Relaxed surfaces of PoTe3Be4 (P-43m)

Miller indices refer to the conventional cell with roughly a = 5.7 Å. A slab's termination, or an adsorbate's site, needn't be the most stable one. Unless it was free, the lattice is the bulk crystal's, which may come from another functional.

A (110) slab (12 Be, 3 Po and 9 Te atoms), relaxed in r2SCAN+rVV10 with the first 8 atoms held:
24
Lattice="5.6891 0 0 0 8.0456 0 0 0 24.3932" pbc="T T F"
Te 0 0 11.173
Be 4.241 1.975 11.173
Po 0 4.023 11.173
Be 4.241 6.07 11.173
Be 1.448 0 13.148
Te 2.845 2.011 13.184
Be 1.448 4.023 13.22
Te 2.845 6.034 13.184
Po 0.114 0 6.906
Te 0.075 4.023 7.038
Be 4.64 2.028 7.651
Be 4.64 6.018 7.651
Be 1.394 0 9.117
Be 1.438 4.023 9.075
Te 2.82 2 9.176
Te 2.82 6.046 9.176
Po 5.666 0 15.203
Be 4.215 2.054 15.241
Te 5.664 4.023 15.186
Be 4.215 5.991 15.241
Be 1.782 4.023 16.729
Be 1.865 0 16.76
Te 2.94 2.037 17.336
Te 2.94 6.009 17.336

A (210) slab (32 Be, 8 Po and 24 Te atoms), relaxed in r2SCAN+rVV10:
64
Lattice="11.3781 0 0 0 12.7211 0 0 0 24.4769" pbc="T T F"
Te 2.897 10.176 6.942
Te 0.01 3.78 6.958
Po 5.915 7.751 8.084
Be 1.899 11.871 8.108
Te 8.625 1.347 8.185
Be 10.372 5.414 8.197
Po 0.046 7.638 8.169
Te 2.915 1.284 8.288
Be 4.191 6.329 8.63
Be 6.906 0.01 8.738
Be 1.306 3.042 8.745
Be 4.064 9.465 8.809
Be 7.481 2.984 9.459
Be 10.282 9.309 9.48
Te 11.338 11.46 9.62
Te 2.686 5.048 9.738
Te 8.5 5.099 9.718
Te 5.498 11.346 9.809
Be 4.064 0.611 10.287
Be 9.868 0.609 10.28
Be 1.286 7.032 10.306
Be 7.022 6.999 10.276
Po 11.342 2.552 10.894
Te 2.785 8.893 10.901
Po 5.597 2.541 10.976
Te 8.455 8.899 10.967
Be 1.399 10.822 11.528
Be 4.16 4.551 11.614
Be 7.059 10.836 11.635
Be 9.871 4.453 11.675
Te 8.462 0.008 12.205
Te 5.627 6.382 12.21
Te 11.316 6.339 12.266
Te 2.773 12.713 12.272
Be 1.37 1.885 12.842
Be 4.182 8.269 12.802
Be 7.088 1.9 12.949
Be 9.85 8.171 12.863
Te 2.766 3.822 13.51
Po 11.286 10.18 13.501
Te 8.474 3.828 13.575
Po 5.653 10.169 13.583
Be 1.333 5.722 14.201
Be 6.975 5.689 14.171
Be 4.179 12.112 14.197
Be 9.753 12.11 14.19
Te 11.187 1.375 14.668
Te 8.375 7.674 14.739
Te 2.811 7.622 14.759
Te 5.649 1.261 14.857
Be 4.593 3.412 14.997
Be 1.792 9.737 15.018
Be 9.753 3.256 15.667
Be 6.995 9.679 15.732
Be 1.217 12.711 15.739
Be 9.88 6.392 15.847
Te 8.604 11.437 16.189
Po 5.735 5.083 16.308
Be 4.683 7.307 16.28
Te 2.936 11.375 16.292
Be 7.588 0.85 16.369
Po 0.226 4.97 16.393
Te 8.586 2.546 17.535
Te 5.699 8.941 17.519

A (331) slab (32 Be, 8 Po and 24 Te atoms), relaxed in r2SCAN+rVV10 with the first 32 atoms held:
64
Lattice="8.0456 0 0 4.0228 17.5349 0 0 0 23.7918" pbc="T T F"
Be 2.048 2.282 9.784
Be 5.998 2.282 9.784
Be 4.023 11.091 9.831
Be 8.046 11.108 9.76
Te 4.023 3.692 10.116
Po 8.046 3.692 10.116
Te 6.034 12.459 10.116
Te 10.057 12.459 10.116
Be 2.048 7.82 11.089
Be 5.998 7.82 11.089
Be 4.023 16.629 11.136
Be 8.046 16.645 11.065
Te 2.011 0.461 11.421
Te 6.034 0.461 11.421
Te 4.023 9.229 11.421
Po 8.046 9.229 11.421
Be 4.023 4.648 12.371
Be 8.046 4.631 12.441
Be 5.998 13.357 12.394
Be 10.093 13.357 12.394
Te 2.011 5.999 12.726
Te 6.034 5.999 12.726
Te 4.023 14.766 12.726
Po 8.046 14.766 12.726
Be 1.975 1.359 13.699
Be 6.07 1.359 13.699
Be 4.023 10.185 13.676
Be 8.046 10.168 13.746
Po 4.023 2.769 14.031
Te 8.046 2.769 14.031
Te 6.034 11.536 14.031
Te 10.057 11.536 14.031
Po 4.023 10.413 7.291
Te 2.038 1.587 7.379
Te 6.008 1.587 7.379
Te 8.045 10.326 7.381
Be 4.023 0.352 7.683
Be 8.046 0.449 7.672
Be 6.047 9.131 7.705
Be 10.043 9.131 7.705
Te 2.028 6.941 8.649
Te 6.017 6.941 8.649
Po 4.023 15.698 8.567
Te 8.045 15.707 8.647
Be 8.045 5.78 8.949
Be 4.023 5.707 8.953
Be 6.069 14.481 8.991
Be 10.022 14.481 8.991
Be 1.986 7.083 15.075
Be 6.058 7.084 15.075
Be 4.022 15.856 15.082
Be 8.045 15.908 15.156
Te 8.045 8.414 15.368
Te 6.015 17.193 15.377
Te 10.076 17.193 15.377
Po 4.022 8.476 15.481
Be 8.045 4.26 15.917
Be 6.05 13.035 15.903
Be 10.04 13.035 15.903
Be 4.022 4.339 15.953
Te 1.988 5.232 16.727
Te 6.057 5.232 16.727
Te 8.045 13.984 16.709
Po 4.023 13.986 16.858

A (221) slab (24 Be, 6 Po and 18 Te atoms), relaxed in r2SCAN+rVV10 with the first 20 atoms held:
48
Lattice="8.0456 0 0 4.0228 12.0683 0 0 0 25.2297" pbc="T T F"
Te 4.023 2.682 10.494
Po 8.046 2.682 10.494
Be 8.046 10.093 10.943
Be 4.023 10.069 11.011
Te 6.034 11.398 11.442
Te 10.057 11.398 11.442
Be 5.998 6.68 11.908
Be 10.093 6.68 11.908
Te 4.023 8.046 12.391
Po 8.046 8.046 12.391
Be 4.023 3.389 12.839
Be 8.046 3.364 12.907
Te 2.011 4.693 13.339
Te 6.034 4.693 13.339
Be 5.998 12.044 13.804
Be 10.093 12.044 13.804
Po 4.023 1.341 14.287
Te 8.046 1.341 14.287
Be 4.023 8.752 14.735
Be 8.046 8.728 14.804
Te 2.043 0.891 7.509
Te 6.003 0.891 7.509
Be 8.046 11.703 7.689
Be 4.023 11.818 7.689
Po 4.023 9.444 8.342
Te 8.046 9.43 8.429
Be 6.064 8.2 8.571
Be 10.027 8.2 8.571
Te 2.024 6.009 9.349
Te 6.021 6.009 9.349
Be 4.023 4.754 9.47
Be 8.046 4.824 9.473
Be 2.058 1.304 9.977
Be 5.988 1.304 9.977
Te 6.029 10.059 15.146
Te 10.062 10.059 15.146
Be 1.986 5.46 15.831
Be 6.059 5.46 15.831
Te 8.046 6.803 16.2
Po 4.023 6.85 16.316
Be 8.046 2.178 16.748
Be 4.023 2.219 16.853
Te 1.993 3.47 17.172
Te 6.053 3.47 17.172
Be 6.05 11.317 17.206
Be 10.041 11.317 17.206
Te 4.023 0.09 18.127
Po 8.046 0.083 18.265

A (110) slab (24 Be, 6 Po and 18 Te atoms), relaxed in r2SCAN+rVV10:
48
Lattice="8.0456 0 0 0 11.3781 0 0 0 26.4408" pbc="T T F"
Te 2.04 8.49 7.063
Te 6.006 8.49 7.063
Be 0 9.488 7.627
Be 4.023 9.584 7.671
Po 0 5.602 8.962
Po 0 0.135 9.072
Te 4.023 5.68 9.063
Be 2.036 7.06 9.137
Be 6.01 7.06 9.137
Te 4.023 0.097 9.176
Be 2.047 1.266 9.725
Be 5.999 1.266 9.725
Be 0 4.438 11.128
Be 4.023 4.417 11.071
Te 1.996 8.59 11.148
Te 6.05 8.59 11.148
Te 2.008 2.999 11.273
Te 6.037 2.999 11.273
Be 4.023 9.939 11.251
Be 0 9.989 11.288
Te 0 0.102 13.235
Po 4.023 0.095 13.24
Te 0 5.791 13.206
Po 4.023 5.784 13.201
Be 1.972 7.24 13.172
Be 6.074 7.24 13.172
Be 1.972 1.551 13.269
Be 6.074 1.551 13.269
Be 0 4.299 15.153
Be 4.023 4.25 15.19
Te 2.008 8.688 15.167
Te 6.037 8.688 15.167
Te 1.996 2.901 15.293
Te 6.05 2.901 15.293
Be 0 10.127 15.312
Be 4.023 10.106 15.37
Be 2.047 6.955 16.716
Be 5.999 6.955 16.716
Be 2.036 1.371 17.304
Be 6.01 1.371 17.304
Te 4.023 5.786 17.265
Po 0 5.824 17.368
Te 4.023 11.369 17.378
Po 0 11.291 17.479
Be 0 3.798 18.814
Be 4.023 3.895 18.77
Te 2.04 2.801 19.378
Te 6.006 2.801 19.378
